Relaxed surfaces of Zr5Ge4 (P41212)

Miller indices refer to the conventional cell with roughly a = 7.3 Å, c = 13.2 Å. A slab's termination, or an adsorbate's site, needn't be the most stable one. Unless it was free, the lattice is the bulk crystal's, which may come from another functional.

A (110) slab with O added as an adsorbate (Ge32OZr40), relaxed in r2SCAN with the first 36 atoms held:
73
Lattice="10.2652 0 0 0 13.1992 0 0 0 23.6818" pbc="T T F"
Ge 9.031 4.215 6.179
Ge 4.581 4.443 6.17
Ge 5.685 8.756 6.17
Ge 1.234 8.984 6.179
Zr 0 6.6 6.31
Zr 1.769 3.866 6.623
Zr 6.87 6.159 6.604
Zr 3.395 7.04 6.604
Zr 8.496 9.333 6.623
Ge 6.889 0.771 6.785
Ge 3.376 12.428 6.785
Zr 4.388 1.752 7.063
Zr 5.877 11.447 7.063
Zr 9.444 1.722 7.214
Zr 0.821 11.477 7.214
Ge 1.762 1.078 7.6
Ge 8.503 12.122 7.6
Zr 6.906 3.305 7.928
Zr 3.359 9.894 7.928
Ge 1.713 5.691 8.522
Ge 8.552 7.509 8.522
Zr 9.474 4.92 8.896
Zr 4.361 4.95 8.871
Zr 5.904 8.249 8.871
Zr 0.791 8.279 8.896
Ge 6.864 5.672 9.454
Ge 3.401 7.527 9.454
Zr 0 0 9.688
Zr 6.884 0.345 9.721
Ge 4.818 2.236 9.661
Ge 8.848 2.369 9.736
Ge 1.418 10.83 9.736
Ge 5.447 10.963 9.661
Zr 3.381 12.854 9.721
Zr 1.768 2.938 9.79
Zr 8.497 10.261 9.79
Zr 6.904 3.672 11.378
Ge 3.729 4.222 11.439
Ge 6.539 8.981 11.445
Zr 3.363 9.533 11.392
Ge 9.94 4.367 11.511
Zr 1.745 6.249 11.459
Zr 5.131 6.592 11.494
Zr 8.507 6.952 11.455
Ge 0.302 8.84 11.52
Ge 1.73 0.912 11.728
Ge 8.537 12.268 11.73
Zr 4.344 1.67 12.293
Zr 9.487 1.653 12.314
Zr 0.762 11.543 12.319
Zr 5.931 11.529 12.31
Ge 6.854 0.949 12.524
Ge 3.416 12.28 12.704
Zr 1.772 3.296 13.229
Zr 8.472 9.913 13.281
Ge 6.904 5.512 13.585
Ge 3.354 7.657 13.581
Zr 5.936 8.286 13.944
Zr 4.328 4.844 13.97
Zr 9.536 4.884 14.109
Zr 0.718 8.332 14.113
Ge 1.773 5.807 14.397
Ge 8.491 7.389 14.405
Zr 1.708 0.422 14.603
Zr 7.014 2.664 14.56
Zr 3.31 10.418 14.575
Zr 8.431 12.864 14.644
Zr 5.206 0.035 14.964
Ge 3.801 2.344 14.966
Ge 9.907 2.257 14.963
Ge 6.222 10.746 14.988
Ge 0.512 11.027 15.008
O 6.959 0.863 15.606

A (110) slab with CO added as an adsorbate (CGe32OZr40), relaxed in r2SCAN with the first 36 atoms held:
74
Lattice="10.2652 0 0 0 13.1992 0 0 0 23.6818" pbc="T T F"
Ge 9.031 4.215 6.179
Ge 4.581 4.443 6.17
Ge 5.685 8.756 6.17
Ge 1.234 8.984 6.179
Zr 0 6.6 6.31
Zr 1.769 3.866 6.623
Zr 6.87 6.159 6.604
Zr 3.395 7.04 6.604
Zr 8.496 9.333 6.623
Ge 6.889 0.771 6.785
Ge 3.376 12.428 6.785
Zr 4.388 1.752 7.063
Zr 5.877 11.447 7.063
Zr 9.444 1.722 7.214
Zr 0.821 11.477 7.214
Ge 1.762 1.078 7.6
Ge 8.503 12.122 7.6
Zr 6.906 3.305 7.928
Zr 3.359 9.894 7.928
Ge 1.713 5.691 8.522
Ge 8.552 7.509 8.522
Zr 9.474 4.92 8.896
Zr 4.361 4.95 8.871
Zr 5.904 8.249 8.871
Zr 0.791 8.279 8.896
Ge 6.864 5.672 9.454
Ge 3.401 7.527 9.454
Zr 0 0 9.688
Zr 6.884 0.345 9.721
Ge 4.818 2.236 9.661
Ge 8.848 2.369 9.736
Ge 1.418 10.83 9.736
Ge 5.447 10.963 9.661
Zr 3.381 12.854 9.721
Zr 1.768 2.938 9.79
Zr 8.497 10.261 9.79
Zr 6.91 3.66 11.381
Ge 3.717 4.212 11.443
Zr 1.754 6.245 11.446
Ge 6.529 8.981 11.436
Zr 3.376 9.54 11.381
Ge 9.965 4.359 11.523
Zr 5.136 6.6 11.478
Zr 8.516 6.953 11.457
Ge 0.317 8.837 11.51
Ge 1.73 0.927 11.746
Ge 8.529 12.285 11.735
Zr 4.333 1.647 12.302
Zr 9.498 1.662 12.309
Zr 0.762 11.543 12.3
Zr 5.91 11.539 12.285
Ge 3.401 12.246 12.619
Ge 6.853 0.919 12.677
Zr 8.479 9.891 13.228
Zr 1.794 3.276 13.301
Ge 3.347 7.67 13.545
Ge 6.916 5.528 13.576
Zr 4.319 4.967 13.926
Zr 5.939 8.32 13.954
Zr 9.534 4.854 14.114
Zr 0.719 8.309 14.106
Ge 1.757 5.805 14.403
Ge 8.484 7.388 14.401
Zr 6.915 2.749 14.572
Zr 8.534 12.759 14.605
Zr 1.775 0.344 14.688
Zr 3.272 10.473 14.661
Ge 4.105 2.529 14.914
Ge 6.427 10.829 14.946
Ge 9.72 2.153 15.007
Ge 0.37 10.947 14.956
Zr 5.043 13.159 15.017
C 3.196 12.112 15.876
O 3.217 0.09 16.422

A (110) slab with CO added as an adsorbate (CGe32OZr40), relaxed in r2SCAN with the first 36 atoms held:
74
Lattice="10.2652 0 0 0 13.1992 0 0 0 23.6818" pbc="T T F"
Ge 9.031 4.215 6.179
Ge 4.581 4.443 6.17
Ge 5.685 8.756 6.17
Ge 1.234 8.984 6.179
Zr 0 6.6 6.31
Zr 1.769 3.866 6.623
Zr 6.87 6.159 6.604
Zr 3.395 7.04 6.604
Zr 8.496 9.333 6.623
Ge 6.889 0.771 6.785
Ge 3.376 12.428 6.785
Zr 4.388 1.752 7.063
Zr 5.877 11.447 7.063
Zr 9.444 1.722 7.214
Zr 0.821 11.477 7.214
Ge 1.762 1.078 7.6
Ge 8.503 12.122 7.6
Zr 6.906 3.305 7.928
Zr 3.359 9.894 7.928
Ge 1.713 5.691 8.522
Ge 8.552 7.509 8.522
Zr 9.474 4.92 8.896
Zr 4.361 4.95 8.871
Zr 5.904 8.249 8.871
Zr 0.791 8.279 8.896
Ge 6.864 5.672 9.454
Ge 3.401 7.527 9.454
Zr 0 0 9.688
Zr 6.884 0.345 9.721
Ge 4.818 2.236 9.661
Ge 8.848 2.369 9.736
Ge 1.418 10.83 9.736
Ge 5.447 10.963 9.661
Zr 3.381 12.854 9.721
Zr 1.768 2.938 9.79
Zr 8.497 10.261 9.79
Zr 6.893 3.668 11.375
Ge 3.737 4.218 11.45
Ge 6.536 8.99 11.446
Zr 3.364 9.535 11.389
Ge 9.937 4.364 11.516
Zr 1.751 6.244 11.459
Zr 5.134 6.603 11.49
Zr 8.507 6.961 11.45
Ge 0.312 8.833 11.522
Ge 1.74 0.915 11.72
Ge 8.531 12.276 11.74
Zr 9.512 1.639 12.3
Zr 4.354 1.658 12.28
Zr 0.761 11.543 12.307
Zr 5.929 11.558 12.295
Ge 6.868 0.985 12.702
Ge 3.403 12.253 12.653
Zr 1.768 3.303 13.225
Zr 8.487 9.914 13.265
Ge 6.906 5.525 13.549
Ge 3.37 7.671 13.589
Zr 4.327 4.874 13.978
Zr 5.956 8.296 13.959
Zr 9.539 4.87 14.116
Zr 0.742 8.342 14.115
Ge 1.774 5.814 14.396
Ge 8.511 7.376 14.397
Zr 3.346 10.418 14.546
Zr 1.757 0.451 14.57
Zr 8.525 12.77 14.618
Zr 6.939 2.747 14.797
Zr 5.237 0.043 14.99
Ge 9.839 2.194 14.965
Ge 3.823 2.379 14.955
Ge 6.348 10.778 14.969
Ge 0.562 11.042 15.004
C 6.392 1.154 16.333
O 6.934 2.115 16.894

A (110) slab with Ge4Zr3 beyond the crystal's formula (Ge48Zr58), relaxed in r2SCAN:
106
Lattice="10.2652 0 0 0 13.1992 0 0 0 29.7799" pbc="T T F"
Ge 6.948 5.386 7.72
Ge 3.318 7.813 7.72
Zr 4.349 5.126 8.039
Zr 5.916 8.074 8.039
Zr 9.585 4.815 8.077
Zr 0.681 8.384 8.077
Ge 1.783 5.842 8.522
Ge 8.482 7.357 8.522
Ge 9.697 2.085 8.699
Ge 3.89 2.432 8.661
Ge 6.375 10.767 8.661
Ge 0.569 11.115 8.699
Zr 5.133 0 8.897
Zr 6.876 2.898 9.145
Zr 3.389 10.301 9.145
Zr 1.758 0.546 9.233
Zr 8.507 12.653 9.233
Zr 1.762 3.696 10.428
Zr 8.503 9.503 10.428
Zr 0 6.6 10.549
Ge 8.942 4.144 10.601
Ge 4.782 4.326 10.573
Zr 6.892 6.166 10.637
Zr 3.373 7.033 10.637
Ge 5.484 8.873 10.573
Ge 1.323 9.055 10.601
Ge 6.836 0.834 10.988
Ge 3.429 12.366 10.988
Zr 9.447 1.592 11.506
Zr 4.337 1.731 11.469
Zr 5.928 11.468 11.469
Zr 0.818 11.608 11.506
Ge 1.743 1.092 12.031
Ge 8.522 12.107 12.031
Zr 6.882 3.294 12.335
Zr 3.383 9.905 12.335
Ge 1.749 5.527 12.605
Ge 8.517 7.673 12.605
Zr 4.35 4.934 13.134
Zr 9.462 5.001 13.126
Zr 0.803 8.198 13.126
Zr 5.915 8.265 13.134
Ge 6.882 5.723 13.685
Ge 3.383 7.476 13.685
Zr 0 0 14.07
Zr 6.893 0.39 14.06
Ge 4.806 2.259 14.051
Ge 8.916 2.421 14.06
Zr 1.763 2.904 14.126
Zr 8.503 10.295 14.126
Ge 1.35 10.778 14.06
Ge 5.459 10.94 14.051
Zr 3.372 12.809 14.06
Zr 6.895 3.695 15.654
Ge 3.783 4.179 15.72
Ge 9.939 4.34 15.729
Zr 1.761 6.21 15.72
Zr 5.133 6.6 15.71
Zr 8.504 6.989 15.72
Ge 0.327 8.859 15.729
Ge 6.482 9.02 15.72
Zr 3.37 9.504 15.654
Ge 1.75 0.876 16.094
Ge 8.515 12.323 16.094
Zr 9.483 1.666 16.646
Zr 0.782 11.533 16.646
Zr 4.329 1.598 16.654
Zr 5.936 11.601 16.654
Ge 6.881 1.073 17.175
Ge 3.384 12.126 17.175
Zr 1.749 3.305 17.445
Zr 8.516 9.894 17.445
Ge 6.876 5.507 17.748
Ge 3.39 7.692 17.748
Zr 9.469 4.868 18.311
Zr 4.314 5.008 18.274
Zr 5.951 8.191 18.274
Zr 0.796 8.331 18.311
Ge 1.704 5.766 18.792
Ge 8.561 7.433 18.792
Zr 1.76 0.433 19.143
Zr 8.506 12.766 19.143
Zr 5.133 0 19.231
Ge 9.914 2.274 19.207
Ge 3.809 2.455 19.179
Ge 6.456 10.744 19.179
Ge 0.351 10.926 19.207
Zr 6.894 2.903 19.352
Zr 3.371 10.296 19.352
Zr 6.891 6.053 20.547
Zr 3.375 7.146 20.547
Zr 1.743 3.701 20.635
Zr 8.522 9.498 20.635
Zr 0 6.6 20.883
Ge 9.023 4.167 21.119
Ge 4.564 4.515 21.08
Ge 5.701 8.684 21.08
Ge 1.242 9.032 21.119
Ge 6.916 0.758 21.258
Ge 3.349 12.442 21.258
Zr 9.481 1.474 21.741
Zr 4.452 1.784 21.703
Zr 5.813 11.415 21.703
Zr 0.784 11.725 21.741
Ge 1.815 1.213 22.06
Ge 8.45 11.986 22.06

A (110) slab with Zr2 beyond the crystal's formula (Ge64Zr82), relaxed in r2SCAN:
146
Lattice="13.1992 0 0 0 20.5304 0 0 0 26.8485" pbc="T T F"
Zr 3.003 18.848 8.016
Ge 4.406 0.495 8.944
Ge 8.991 3.902 8.996
Ge 4.218 6.379 9.013
Ge 8.76 9.704 8.996
Ge 4.446 10.818 8.995
Ge 8.991 14.153 9.008
Ge 4.202 16.635 8.976
Ge 8.764 19.971 9.008
Zr 6.589 5.116 9.141
Zr 6.619 15.406 9.157
Zr 7.024 1.74 9.434
Zr 3.863 3.363 9.447
Zr 6.158 8.531 9.435
Zr 7.043 12.013 9.431
Zr 3.855 13.629 9.443
Zr 9.329 6.889 9.468
Zr 9.338 17.161 9.47
Ge 0.79 18.755 9.463
Zr 6.145 18.796 9.468
Ge 12.425 1.746 9.64
Ge 0.769 8.509 9.614
Ge 12.433 12.016 9.629
Zr 1.724 0.721 9.933
Zr 11.444 9.517 9.905
Zr 1.754 11.012 9.892
Zr 11.437 19.774 9.913
Zr 11.479 4.31 10.043
Zr 1.727 5.956 10.05
Zr 11.478 14.57 10.05
Zr 1.708 16.237 10.066
Ge 1.089 3.374 10.42
Ge 12.121 6.894 10.439
Ge 1.08 13.643 10.427
Ge 12.094 17.145 10.447
Zr 9.889 1.77 10.756
Zr 3.303 8.495 10.761
Zr 9.892 12.037 10.76
Zr 3.311 18.778 10.901
Ge 5.688 3.422 11.344
Ge 5.687 13.683 11.341
Ge 7.506 6.844 11.364
Ge 7.508 17.099 11.364
Zr 4.954 0.785 11.695
Zr 8.28 4.329 11.704
Zr 4.921 5.928 11.73
Zr 8.239 9.496 11.692
Zr 4.951 11.037 11.695
Zr 8.286 14.597 11.728
Zr 4.92 16.185 11.705
Zr 8.263 19.742 11.7
Ge 7.534 1.722 12.281
Ge 5.669 8.533 12.289
Ge 7.526 11.997 12.285
Ge 5.703 18.801 12.304
Ge 2.227 0.331 12.527
Zr 0.007 5.128 12.516
Ge 10.955 9.95 12.507
Ge 2.234 10.592 12.49
Zr 13.19 15.4 12.527
Zr 0.344 18.766 12.526
Ge 10.965 20.231 12.5
Zr 12.861 1.763 12.563
Zr 2.936 3.358 12.621
Ge 10.829 3.722 12.568
Ge 2.37 6.55 12.568
Zr 0.352 8.52 12.556
Zr 12.853 12.017 12.561
Zr 2.934 13.638 12.619
Ge 10.827 13.973 12.575
Ge 2.37 16.774 12.597
Zr 10.253 17.155 12.634
Zr 10.255 6.894 12.653
Zr 9.536 1.774 14.227
Zr 3.653 8.508 14.215
Zr 9.534 12.025 14.23
Zr 3.655 18.769 14.195
Zr 6.607 0.005 14.333
Ge 4.23 1.411 14.281
Zr 6.262 3.37 14.286
Ge 8.826 4.801 14.322
Ge 4.365 5.432 14.349
Zr 6.944 6.896 14.323
Ge 8.97 8.889 14.252
Zr 6.59 10.263 14.322
Ge 4.227 11.69 14.274
Zr 6.253 13.646 14.287
Ge 4.355 15.713 14.342
Zr 6.952 17.143 14.293
Ge 8.97 19.113 14.281
Ge 8.833 15.071 14.358
Ge 12.303 6.862 14.545
Ge 0.935 3.411 14.567
Ge 0.927 13.666 14.564
Ge 12.268 17.13 14.559
Zr 1.68 0.803 15.145
Zr 1.664 5.921 15.148
Zr 11.52 9.477 15.143
Zr 1.686 11.066 15.121
Zr 11.52 19.735 15.118
Zr 11.554 4.347 15.154
Zr 11.55 14.626 15.154
Zr 1.639 16.167 15.157
Ge 12.287 1.71 15.504
Ge 0.908 8.564 15.485
Ge 12.287 11.98 15.508
Ge 0.906 18.819 15.485
Zr 9.911 6.885 15.948
Zr 3.289 3.362 16.093
Zr 3.292 13.626 16.089
Zr 9.902 17.168 16.088
Ge 7.689 1.759 16.428
Ge 5.495 8.518 16.402
Ge 7.679 12.02 16.422
Ge 5.521 18.769 16.41
Zr 4.879 0.823 16.806
Zr 8.308 9.426 16.782
Zr 4.879 11.093 16.799
Zr 8.327 19.707 16.799
Zr 8.324 4.412 16.915
Zr 4.838 5.889 16.936
Zr 4.845 16.146 16.943
Zr 8.353 14.651 16.956
Ge 5.826 3.386 17.209
Ge 5.834 13.647 17.22
Ge 7.368 17.154 17.235
Zr 10.462 1.769 17.402
Zr 0.424 3.393 17.415
Ge 7.389 6.908 17.385
Zr 12.745 6.867 17.38
Zr 2.739 8.502 17.378
Zr 10.455 12.034 17.405
Zr 0.444 13.65 17.418
Zr 12.757 17.132 17.413
Zr 2.729 18.774 17.381
Zr 13.188 0.017 17.708
Zr 0.019 10.257 17.692
Ge 2.165 5.692 17.84
Ge 2.391 11.51 17.84
Ge 10.817 19.284 17.835
Ge 2.391 1.23 17.852
Ge 11.006 4.637 17.904
Ge 10.802 9.028 17.872
Ge 11.045 14.845 17.854
Ge 2.16 15.959 17.852
Zr 9.602 6.815 18.832

A (110) slab with Ge6Zr beyond the crystal's formula (Ge50Zr56), relaxed in r2SCAN:
106
Lattice="10.2652 0 0 0 13.1992 0 0 0 32.8318" pbc="T T F"
Ge 5.281 8.718 9.407
Ge 4.853 4.358 9.496
Ge 8.783 4.391 9.459
Zr 10.067 6.788 9.532
Ge 1.552 8.806 9.462
Ge 7.747 8.997 9.718
Zr 3.427 6.819 9.84
Zr 6.801 6.236 9.881
Ge 6.961 0.822 10.043
Ge 3.405 12.324 10.036
Zr 4.397 1.663 10.312
Zr 6.068 11.369 10.338
Zr 9.552 1.869 10.484
Zr 0.781 11.29 10.467
Ge 1.809 0.851 10.978
Ge 8.552 12.369 11.025
Zr 6.909 3.291 11.233
Zr 3.396 9.865 11.222
Ge 1.704 5.358 11.483
Ge 8.522 7.66 11.803
Zr 4.352 4.923 12.131
Zr 9.445 5.036 12.11
Zr 0.82 8.116 12.131
Zr 5.871 8.232 12.123
Ge 6.861 5.677 12.724
Ge 3.373 7.447 12.702
Ge 4.761 2.199 12.923
Ge 5.504 10.944 12.929
Ge 8.918 2.427 13.007
Zr 1.761 2.833 13.047
Zr 8.486 10.31 13.018
Ge 1.367 10.728 12.998
Zr 0.029 13.181 12.978
Zr 6.904 0.411 13.059
Zr 3.39 12.74 13.06
Zr 3.4 9.484 14.642
Zr 6.874 3.655 14.656
Ge 3.751 4.153 14.695
Ge 9.945 4.314 14.681
Zr 1.762 6.182 14.723
Zr 5.12 6.572 14.711
Zr 8.482 6.964 14.734
Ge 0.321 8.833 14.679
Ge 6.482 9.001 14.687
Ge 8.543 12.302 15.035
Ge 1.748 0.845 15.054
Zr 4.333 1.593 15.578
Zr 9.488 1.656 15.596
Zr 0.796 11.484 15.59
Zr 5.953 11.56 15.579
Ge 6.888 1.035 16.078
Ge 3.398 12.114 16.077
Zr 1.751 3.275 16.426
Zr 8.514 9.874 16.406
Ge 6.867 5.514 16.755
Ge 3.378 7.635 16.754
Zr 9.469 4.885 17.242
Zr 0.777 8.256 17.236
Zr 4.313 4.961 17.253
Zr 5.932 8.192 17.254
Ge 1.722 5.702 17.797
Ge 8.517 7.444 17.778
Zr 1.783 0.364 18.098
Ge 3.783 2.401 18.144
Ge 6.514 10.753 18.137
Zr 8.504 12.782 18.109
Zr 5.145 13.172 18.121
Ge 9.944 2.234 18.153
Zr 6.865 2.884 18.19
Zr 3.391 10.255 18.175
Ge 0.32 10.914 18.151
Zr 1.779 3.71 19.814
Ge 8.898 4.128 19.834
Zr 6.875 6.14 19.772
Zr 3.361 7.01 19.773
Ge 1.347 9.027 19.825
Zr 8.504 9.432 19.785
Ge 4.762 4.344 19.903
Zr 10.236 6.581 19.853
Ge 5.504 8.799 19.909
Ge 6.893 0.847 20.13
Ge 3.404 12.277 20.108
Zr 9.445 1.517 20.701
Zr 4.394 1.632 20.709
Zr 5.913 11.523 20.701
Zr 0.82 11.636 20.722
Ge 1.743 1.06 21.028
Ge 8.561 11.958 21.349
Zr 6.869 3.266 21.61
Zr 3.356 9.891 21.599
Ge 1.713 5.77 21.807
Ge 8.456 7.45 21.854
Zr 0.713 8.469 22.348
Zr 9.484 4.691 22.365
Zr 4.197 4.77 22.494
Zr 5.869 8.263 22.52
Ge 6.861 5.725 22.795
Ge 3.305 7.421 22.789
Zr 6.838 0.22 22.992
Zr 3.464 12.836 22.95
Ge 2.518 2.398 23.114
Zr 0.198 0.188 23.3
Ge 5.412 10.958 23.336
Ge 4.984 2.119 23.425
Ge 8.713 2.207 23.37
Ge 1.483 10.991 23.372

A (110) slab with Zr2 beyond the crystal's formula (Ge32Zr42), relaxed in r2SCAN:
74
Lattice="10.2652 0 0 0 13.1992 0 0 0 26.8485" pbc="T T F"
Zr 1.683 3.002 8.014
Ge 9.769 4.405 8.939
Ge 3.892 4.203 8.977
Ge 0.568 8.77 9.003
Ge 6.378 8.998 8.989
Zr 5.142 6.612 9.156
Zr 6.896 3.85 9.431
Zr 8.517 7.026 9.427
Ge 1.775 0.787 9.458
Zr 1.731 6.143 9.467
Zr 3.38 9.335 9.483
Ge 8.523 12.43 9.652
Zr 9.544 1.724 9.936
Zr 0.761 11.435 9.926
Zr 5.961 11.48 10.044
Zr 4.289 1.711 10.064
Ge 6.884 1.094 10.407
Ge 3.385 12.091 10.453
Zr 8.497 9.886 10.754
Zr 1.747 3.31 10.897
Ge 6.845 5.682 11.329
Ge 3.433 7.503 11.372
Zr 4.341 4.92 11.704
Zr 9.481 4.954 11.687
Zr 0.788 8.254 11.69
Zr 5.947 8.284 11.702
Ge 1.733 5.701 12.308
Ge 8.545 7.532 12.279
Zr 1.756 0.351 12.525
Ge 9.922 2.225 12.526
Ge 0.298 10.955 12.514
Zr 5.136 13.197 12.519
Ge 3.757 2.371 12.593
Zr 6.897 2.931 12.618
Ge 6.55 10.826 12.572
Zr 8.501 12.861 12.569
Zr 3.383 10.245 12.664
Zr 1.749 3.645 14.184
Zr 8.5 9.531 14.231
Ge 8.848 4.227 14.276
Ge 4.834 4.356 14.334
Zr 6.896 6.262 14.279
Zr 10.262 6.597 14.33
Zr 3.376 6.95 14.324
Ge 5.475 8.824 14.323
Ge 1.376 8.971 14.256
Ge 3.4 12.3 14.54
Ge 6.853 0.933 14.57
Zr 9.451 1.685 15.147
Zr 0.791 11.52 15.144
Zr 4.344 1.654 15.158
Zr 5.917 11.554 15.161
Ge 1.7 0.904 15.477
Ge 8.553 12.282 15.52
Zr 3.385 9.91 15.952
Zr 6.9 3.287 16.095
Ge 1.748 5.492 16.395
Ge 8.513 7.694 16.441
Zr 9.437 4.881 16.804
Zr 0.843 8.311 16.784
Zr 4.372 4.836 16.922
Zr 5.853 8.324 16.912
Ge 6.875 5.831 17.197
Zr 6.881 0.426 17.422
Zr 1.752 2.735 17.365
Ge 3.357 7.386 17.391
Zr 8.501 10.45 17.417
Zr 3.402 12.742 17.381
Zr 10.256 0.013 17.693
Ge 4.564 2.171 17.846
Ge 9.02 2.399 17.859
Ge 1.241 10.803 17.872
Ge 5.629 11.005 17.91
Zr 3.45 9.602 18.834

A (110) slab with Ge6Zr beyond the crystal's formula (Ge50Zr56), relaxed in r2SCAN:
106
Lattice="10.2652 0 0 0 13.1992 0 0 0 29.7799" pbc="T T F"
Ge 3.33 7.803 7.744
Ge 6.917 5.42 7.758
Zr 4.316 5.122 8.038
Zr 5.959 8.055 8.04
Ge 9.326 4.524 8.065
Zr 0.686 8.453 8.067
Ge 8.491 7.382 8.549
Ge 1.832 5.894 8.569
Ge 9.651 1.949 8.706
Ge 3.856 2.432 8.657
Ge 6.344 10.759 8.691
Ge 0.565 11.144 8.709
Zr 5.1 0.002 8.901
Zr 6.837 2.862 9.14
Zr 1.739 0.537 9.248
Zr 3.374 10.305 9.167
Zr 8.465 12.622 9.239
Zr 1.828 3.727 10.471
Zr 0.001 6.574 10.455
Zr 8.49 9.537 10.488
Ge 8.928 4.134 10.569
Ge 4.764 4.333 10.569
Ge 5.506 8.894 10.578
Ge 1.309 9.042 10.609
Zr 6.868 6.193 10.655
Zr 3.421 7.073 10.686
Ge 6.823 0.827 11
Ge 3.417 12.375 11.005
Zr 9.445 1.608 11.496
Zr 4.319 1.745 11.467
Zr 5.915 11.473 11.498
Zr 0.806 11.604 11.521
Ge 1.735 1.084 12.043
Ge 8.51 12.119 12.044
Zr 6.874 3.299 12.318
Zr 3.385 9.914 12.347
Ge 1.743 5.555 12.61
Ge 8.535 7.672 12.606
Zr 4.348 4.944 13.129
Zr 9.459 4.997 13.085
Zr 0.815 8.219 13.132
Zr 5.926 8.279 13.138
Ge 6.883 5.719 13.68
Ge 3.392 7.492 13.696
Ge 4.801 2.265 14.048
Ge 8.913 2.43 14.049
Zr 10.256 0.006 14.073
Zr 6.888 0.402 14.09
Zr 1.753 2.927 14.108
Zr 8.511 10.294 14.136
Ge 1.351 10.787 14.069
Ge 5.464 10.953 14.081
Zr 3.366 12.816 14.075
Zr 6.887 3.695 15.644
Ge 3.781 4.188 15.711
Ge 9.933 4.354 15.699
Zr 1.766 6.217 15.705
Zr 5.141 6.606 15.707
Zr 8.51 7.001 15.69
Ge 0.331 8.864 15.732
Ge 6.485 9.029 15.731
Zr 3.379 9.526 15.671
Ge 1.74 0.892 16.084
Ge 8.514 12.319 16.1
Zr 4.318 1.619 16.648
Zr 9.472 1.68 16.642
Zr 0.785 11.544 16.651
Zr 5.938 11.597 16.695
Ge 6.863 1.072 17.174
Ge 3.39 12.154 17.169
Zr 1.747 3.314 17.433
Zr 8.524 9.898 17.462
Ge 6.888 5.52 17.736
Ge 3.398 7.684 17.737
Zr 9.483 4.874 18.282
Zr 4.327 5.005 18.259
Zr 5.952 8.207 18.284
Zr 0.814 8.344 18.313
Ge 1.715 5.775 18.775
Ge 8.575 7.427 18.78
Zr 1.711 0.474 19.094
Zr 8.529 12.792 19.125
Ge 9.891 2.294 19.202
Ge 3.823 2.442 19.171
Ge 6.469 10.733 19.211
Ge 0.368 10.932 19.211
Zr 6.908 2.937 19.292
Zr 3.305 10.326 19.309
Zr 5.132 13.174 19.325
Zr 6.933 6.023 20.541
Zr 3.393 7.136 20.532
Zr 1.759 3.706 20.613
Zr 8.561 9.461 20.64
Zr 0.033 6.601 20.879
Ge 9.054 4.159 21.089
Ge 4.568 4.544 21.071
Ge 5.747 8.549 21.074
Ge 1.276 9.031 21.123
Ge 6.907 0.782 21.231
Ge 3.3 12.494 21.21
Zr 9.439 1.456 21.74
Zr 4.447 1.853 21.713
Ge 6.072 11.123 21.715
Zr 0.817 11.722 21.742
Ge 1.803 1.203 22.036
Ge 8.48 12.019 22.022
